Relaxed structures from a DFT study of Ga on Si's site next to interstitial H in SiC (P63mc); 4H polytype

They can include metastable forms, forms that only their symmetry keeps from distorting, and reference structures, such as a clean host or a free molecule. Many lattices were held, and may come from another functional. Learned potentials proposed many of the starting structures, and made any amorphous part.

A supercell with the defect (48 C, 1 Ga, 1 H and 47 Si atoms), relaxed in r2SCAN:
97
Lattice="9.2337 5.3311 0 -9.2337 5.3311 0 0 5.3311 10.0772" pbc="T T T"
Si -3.078 5.331 0
Si 0.005 5.328 0
Si 6.161 5.334 0.002
Si 1.541 7.995 0.001
H 0.588 2.735 1.775
C 1.684 2.802 1.788
C -0.006 10.518 1.847
C -1.64 2.708 1.86
C -6.174 5.33 1.892
C -3.092 5.337 1.892
C 0.002 5.321 1.894
C 6.159 5.328 1.894
C 3.114 5.368 1.884
C -4.632 7.998 1.888
C -1.559 7.962 1.889
C 1.538 7.973 1.892
C 4.593 8.012 1.887
Si -4.623 4.448 2.521
Si -1.556 4.439 2.526
Si 4.623 4.446 2.521
Si 1.589 4.521 2.521
Si -6.161 7.096 2.523
Si -3.095 7.097 2.52
Si -0.007 7.098 2.521
Si 3.082 7.122 2.521
Si 6.119 7.12 2.514
Si -1.548 9.721 2.513
Si 1.53 9.743 2.521
Ga -0.252 1.571 2.68
C -1.54 4.437 4.422
C 1.545 4.443 4.41
C -6.165 7.11 4.408
C -3.083 7.105 4.415
C -0.002 7.104 4.416
C 3.079 7.108 4.416
C 6.157 7.108 4.413
C -4.615 9.773 4.414
C -1.535 9.768 4.416
C 1.535 9.77 4.419
C 4.615 9.774 4.414
C -0.005 12.43 4.575
Si -3.079 5.33 5.041
Si -0.001 5.329 5.038
Si 3.083 5.333 5.041
Si -4.621 7.998 5.036
Si -1.541 7.993 5.041
Si 1.537 7.995 5.04
Si 4.62 7.997 5.036
Si -3.075 10.663 5.036
Si 3.074 10.665 5.032
Si -7.695 7.998 5.054
Si 7.685 8.001 5.08
Si 0.002 10.646 5.088
C 0.002 5.328 6.927
C -4.618 8 6.922
C -1.54 7.993 6.929
C 1.542 7.997 6.929
C 4.623 7.997 6.919
C -6.152 10.663 6.927
C -3.076 10.665 6.924
C 3.08 10.672 6.916
C 6.155 10.663 6.929
C 1.549 13.333 6.939
C 0 10.646 6.961
C -1.552 13.332 6.955
Si 3.093 8.897 7.53
Si -1.539 6.218 7.559
Si 1.541 6.217 7.553
Si -6.154 8.889 7.563
Si -3.08 8.889 7.552
Si -0.002 8.877 7.568
Si 6.152 8.89 7.569
Si -1.541 11.549 7.568
Si -4.615 11.554 7.555
Si 1.541 11.553 7.562
Si 4.62 11.558 7.553
Si 0.001 14.212 7.56
C -3.08 8.893 9.439
C 3.117 8.912 9.409
C 4.626 11.563 9.449
C 0.004 14.208 9.443
C -1.535 6.219 9.455
C 1.544 6.227 9.452
C -6.155 8.891 9.456
C 0.008 8.879 9.461
C 6.16 8.889 9.461
C -1.538 11.547 9.459
C -4.616 11.556 9.452
C 1.545 11.55 9.456
Si 1.598 8.026 9.989
Si -4.615 8.007 10.073
Si -1.549 7.996 10.075
Si 4.625 8.001 10.071
Si -6.155 10.664 10.076
Si 3.094 10.677 10.067
Si -1.536 13.323 10.075
Si 0.002 15.981 10.071

A supercell with the defect (48 C, 1 Ga, 1 H and 47 Si atoms), relaxed in HSE06:
97
Lattice="9.2337 5.3311 0 -9.2337 5.3311 0 0 5.3311 10.0772" pbc="T T T"
Si -3.078 5.331 0
Si 0.005 5.328 0
Si 6.161 5.334 0.002
Si 1.541 7.995 0
H 0.575 2.761 1.756
C 1.674 2.8 1.789
C -0.005 10.517 1.847
C -1.637 2.706 1.861
C -6.174 5.329 1.892
C -3.092 5.336 1.892
C 0.002 5.321 1.895
C 6.16 5.328 1.894
C 3.115 5.368 1.885
C -4.635 7.998 1.888
C -1.56 7.961 1.889
C 1.538 7.972 1.892
C 4.593 8.012 1.887
Si -4.624 4.448 2.521
Si -1.557 4.439 2.526
Si 4.623 4.445 2.521
Si 1.59 4.522 2.521
Si -6.165 7.096 2.524
Si -3.096 7.097 2.52
Si -0.008 7.097 2.522
Si 3.082 7.122 2.521
Si 6.12 7.121 2.514
Si -1.548 9.721 2.512
Si 1.53 9.741 2.521
Ga -0.244 1.571 2.68
C -1.54 4.436 4.422
C 1.546 4.443 4.41
C -6.165 7.11 4.408
C -3.083 7.105 4.415
C -0.002 7.104 4.416
C 3.079 7.108 4.416
C 6.158 7.108 4.413
C -4.615 9.773 4.414
C -1.535 9.768 4.416
C 1.535 9.769 4.42
C 4.615 9.774 4.415
C -0.004 12.43 4.576
Si -3.079 5.329 5.041
Si 0 5.328 5.038
Si 3.083 5.333 5.042
Si -4.621 7.998 5.036
Si -1.541 7.993 5.04
Si 1.538 7.994 5.04
Si 4.62 7.997 5.036
Si -3.075 10.663 5.035
Si 3.074 10.664 5.032
Si -7.695 7.998 5.056
Si 7.685 8 5.08
Si 0.002 10.646 5.088
C 0.002 5.328 6.927
C -4.618 8 6.923
C -1.539 7.993 6.929
C 1.542 7.996 6.93
C 4.624 7.997 6.92
C -6.152 10.663 6.928
C -3.076 10.664 6.924
C 3.08 10.672 6.917
C 6.156 10.663 6.929
C 1.55 13.333 6.94
C 0 10.645 6.962
C -1.552 13.332 6.956
Si 3.093 8.897 7.53
Si -1.538 6.218 7.559
Si 1.542 6.217 7.553
Si -6.153 8.889 7.564
Si -3.08 8.889 7.551
Si -0.002 8.877 7.569
Si 6.152 8.89 7.57
Si -1.541 11.549 7.568
Si -4.615 11.554 7.556
Si 1.541 11.552 7.562
Si 4.62 11.558 7.554
Si 0.001 14.212 7.56
C -3.079 8.893 9.439
C 3.119 8.912 9.409
C 4.627 11.563 9.449
C 0.004 14.207 9.443
C -1.535 6.218 9.455
C 1.545 6.226 9.452
C -6.155 8.89 9.457
C 0.009 8.878 9.461
C 6.16 8.889 9.462
C -1.537 11.547 9.46
C -4.616 11.555 9.453
C 1.545 11.55 9.456
Si 1.6 8.026 9.987
Si -4.614 8.006 10.073
Si -1.55 7.995 10.075
Si 4.625 8.001 10.071
Si -6.154 10.664 10.076
Si 3.094 10.677 10.067
Si -1.536 13.323 10.075
Si 0.002 15.98 10.07

A supercell with the defect (48 C, 1 Ga, 1 H and 47 Si atoms), relaxed in PBEsol:
97
Lattice="9.2337 5.3311 0 -9.2337 5.3311 0 0 5.3311 10.0772" pbc="T T T"
Si -6.154 5.332 -0.001
Si -3.077 5.331 0.001
Si 0.006 5.328 0.001
Si 6.161 5.333 0.003
Si 1.542 7.994 0.001
H 0.532 2.81 1.728
C 1.652 2.792 1.796
C -0.003 10.521 1.848
C -1.627 2.703 1.863
C -6.175 5.328 1.892
C -3.091 5.335 1.892
C 0.002 5.32 1.896
C 6.161 5.328 1.895
C 3.115 5.365 1.885
C -4.641 7.996 1.889
C -1.561 7.962 1.89
C 1.538 7.97 1.893
C 4.597 8.011 1.888
Si -4.623 4.448 2.522
Si -1.556 4.439 2.527
Si 4.623 4.444 2.522
Si 1.589 4.521 2.526
Si -6.174 7.095 2.524
Si -3.099 7.097 2.521
Si -0.009 7.098 2.522
Si 3.083 7.121 2.522
Si 6.126 7.118 2.516
Si -1.547 9.725 2.514
Si 1.532 9.74 2.521
Ga -0.214 1.58 2.674
C -1.539 4.437 4.422
C 1.546 4.443 4.413
C -6.165 7.111 4.408
C -3.083 7.105 4.416
C -0.001 7.104 4.416
C 3.08 7.108 4.417
C 6.159 7.108 4.413
C -4.614 9.773 4.415
C -1.534 9.769 4.416
C 1.536 9.769 4.419
C 4.616 9.774 4.415
C -0.002 12.431 4.573
Si -3.079 5.329 5.041
Si 0 5.328 5.039
Si 3.084 5.333 5.043
Si -4.621 7.997 5.036
Si -1.541 7.993 5.04
Si 1.538 7.994 5.04
Si 4.621 7.997 5.036
Si -3.074 10.663 5.036
Si 3.074 10.664 5.032
Si -7.693 7.999 5.058
Si 7.686 8 5.078
Si 0.003 10.646 5.086
C 0.002 5.327 6.927
C -4.618 7.999 6.923
C -1.54 7.993 6.928
C 1.542 7.996 6.93
C 4.624 7.996 6.92
C -6.151 10.662 6.928
C -3.076 10.664 6.924
C 3.08 10.672 6.917
C 6.156 10.662 6.93
C 1.55 13.333 6.941
C 0 10.645 6.961
C -1.551 13.331 6.955
Si 3.092 8.896 7.53
Si -1.539 6.218 7.559
Si 1.542 6.216 7.553
Si -6.153 8.889 7.565
Si -3.08 8.889 7.551
Si -0.003 8.876 7.568
Si 6.152 8.89 7.57
Si -1.541 11.549 7.568
Si -4.614 11.554 7.556
Si 1.541 11.552 7.562
Si 4.62 11.557 7.554
Si 0.001 14.211 7.56
C -3.078 8.892 9.44
C 3.118 8.91 9.411
C 4.627 11.562 9.45
C 0.004 14.207 9.444
C -1.535 6.217 9.454
C 1.545 6.224 9.451
C -6.154 8.889 9.458
C 0.008 8.877 9.461
C 6.16 8.888 9.462
C -1.537 11.546 9.46
C 1.545 11.549 9.456
C -4.615 11.554 9.453
Si 1.598 8.021 9.987
Si -4.613 8.005 10.075
Si -1.548 7.994 10.075
Si 4.625 7.999 10.072
Si 3.094 10.675 10.069
Si -1.535 13.323 10.076
Si 0.003 15.98 10.07

A supercell with the defect (48 C, 1 Ga, 1 H and 47 Si atoms), relaxed in RPBE:
97
Lattice="9.2337 5.3311 0 -9.2337 5.3311 0 0 5.3311 10.0772" pbc="T T T"
Si -6.154 5.332 -0.001
Si -3.078 5.331 0.001
Si 0.006 5.328 0
Si 6.161 5.334 0.003
Si 1.541 7.994 0.001
H 0.558 2.775 1.74
C 1.666 2.798 1.79
C -0.003 10.513 1.844
C -1.636 2.708 1.86
C -6.175 5.329 1.892
C -3.092 5.336 1.892
C 0.001 5.32 1.895
C 6.161 5.328 1.895
C 3.116 5.367 1.884
C -4.639 7.997 1.889
C -1.561 7.96 1.889
C 1.537 7.97 1.892
C 4.594 8.012 1.888
Si -4.624 4.448 2.522
Si -1.557 4.44 2.526
Si 4.624 4.444 2.522
Si 1.589 4.522 2.524
Si -6.17 7.095 2.524
Si -3.099 7.097 2.521
Si -0.008 7.097 2.522
Si 3.082 7.121 2.522
Si 6.121 7.12 2.515
Si -1.548 9.721 2.513
Si 1.532 9.739 2.521
Ga -0.234 1.572 2.682
C -1.539 4.437 4.422
C 1.546 4.443 4.411
C -6.165 7.111 4.408
C -3.083 7.106 4.415
C -0.002 7.104 4.416
C 3.08 7.108 4.417
C 6.159 7.108 4.412
C -4.614 9.773 4.414
C -1.534 9.769 4.416
C 1.535 9.77 4.419
C 4.616 9.775 4.414
C -0.002 12.432 4.582
Si -3.079 5.33 5.041
Si 0 5.329 5.038
Si 3.084 5.333 5.042
Si -4.621 7.998 5.036
Si -1.541 7.993 5.04
Si 1.538 7.994 5.04
Si 4.621 7.997 5.035
Si -3.074 10.663 5.035
Si 3.074 10.665 5.032
Si -7.692 8 5.058
Si 7.684 8.001 5.08
Si 0.003 10.645 5.089
C 0.002 5.327 6.927
C -4.618 8 6.923
C -1.54 7.993 6.928
C 1.542 7.996 6.93
C 4.624 7.996 6.919
C -6.151 10.663 6.928
C -3.076 10.665 6.924
C 3.08 10.673 6.916
C 6.156 10.662 6.93
C 1.551 13.333 6.942
C 0 10.645 6.963
C -1.552 13.332 6.957
Si 3.093 8.897 7.529
Si -1.539 6.218 7.559
Si 1.542 6.217 7.553
Si -6.152 8.89 7.565
Si -3.08 8.889 7.551
Si -0.003 8.876 7.569
Si 6.151 8.891 7.571
Si -1.541 11.549 7.569
Si -4.614 11.554 7.556
Si 1.541 11.552 7.563
Si 4.62 11.558 7.554
Si 0.001 14.212 7.56
C -3.079 8.893 9.439
C 3.12 8.912 9.408
C 4.627 11.563 9.449
C 0.004 14.207 9.443
C -1.535 6.218 9.454
C 1.545 6.225 9.451
C -6.154 8.89 9.457
C 0.008 8.877 9.461
C 6.16 8.889 9.463
C -1.537 11.546 9.46
C 1.545 11.549 9.456
C -4.616 11.555 9.452
Si 1.6 8.024 9.985
Si -4.613 8.006 10.074
Si -1.549 7.995 10.074
Si 4.625 8 10.072
Si 3.095 10.676 10.068
Si -1.535 13.323 10.075
Si 0.003 15.98 10.068
